Relaxed crystal structures

CaBeSiO4 (I-4), relaxed in PBE:
{"group": "I-4", "cell": {"a": 4.887, "c": 6.946}, "sites": [["Ca", "2b", 0, 0, 0.5], ["Si", "2a", 0, 0, 0], ["Be", "2c", 0, 0.5, 0.25], ["O", "8g", 0.1357, 0.2461, 0.1304]]}

CaAlBO4 (I-4), relaxed in PBE:
{"group": "I-4", "cell": {"a": 4.944, "c": 6.523}, "sites": [["Ca", "2b", 0, 0, 0.5], ["B", "2a", 0, 0, 0], ["Al", "2c", 0, 0.5, 0.25], ["O", "8g", 0.1345, 0.2132, 0.1272]]}

CaAlBO4 (I-4), relaxed in PBE:
{"group": "I-4", "cell": {"a": 4.895, "c": 6.984}, "sites": [["Ca", "2b", 0, 0, 0.5], ["Al", "2a", 0, 0, 0], ["B", "2c", 0, 0.5, 0.25], ["O", "8g", 0.1274, 0.2786, 0.1344]]}

CaB2O4 (Aea2), relaxed in PBE:
{"group": "Aea2", "cell": {"a": 11.65, "b": 6.364, "c": 4.311}, "sites": [["Ca", "4a", 0, 0, 0.273], ["B", "8b", 0.1921, 0.8735, 0.829], ["O", "8b", 0.0857, 0.8377, 0.7293], ["O", "8b", 0.208, 0.8961, 0.1523]]}

CaSiB2O6 (I-42d), relaxed in PBE:
{"group": "I-42d", "cell": {"a": 4.762, "c": 19.512}, "sites": [["Ca", "4b", 0, 0, 0.5], ["Si", "4a", 0, 0, 0], ["B", "8c", 0, 0, 0.3392], ["O", "16e", 0.27, 0.112, 0.0435], ["O", "8d", 0.61, 0.25, 0.125]]}

CaBeSiO4 (Cc), relaxed in PBE:
{"group": "Cc", "cell": {"a": 4.839, "b": 8.203, "c": 7.999, "beta": 91.98}, "sites": [["Ca", "4a", 0.98, 0.9923, 0.25], ["Si", "4a", 0.026, 0.3503, 0.0201], ["Be", "4a", 0.0248, 0.6981, 0.9085], ["O", "4a", 0.1536, 0.5345, -0.0057], ["O", "4a", 0.6878, 0.3583, -0.0081], ["O", "4a", 0.1883, 0.2264, 0.8957], ["O", "4a", 0.1148, 0.2951, 0.2113]]}

CaB2O4 (Cc), relaxed in PBE:
{"group": "Cc", "cell": {"a": 4.431, "b": 7.765, "c": 7.515, "beta": 90.71}, "sites": [["Ca", "4a", 0.985, 1.0035, 0.25], ["B", "4a", 0.0043, 0.3437, 0.0457], ["B", "4a", 0.0038, 0.6857, 0.9314], ["O", "4a", 0.113, 0.5226, 1.0093], ["O", "4a", 0.6755, 0.3324, 0.0121], ["O", "4a", 0.1754, 0.2155, 0.941], ["O", "4a", 0.084, 0.308, 0.2364]]}
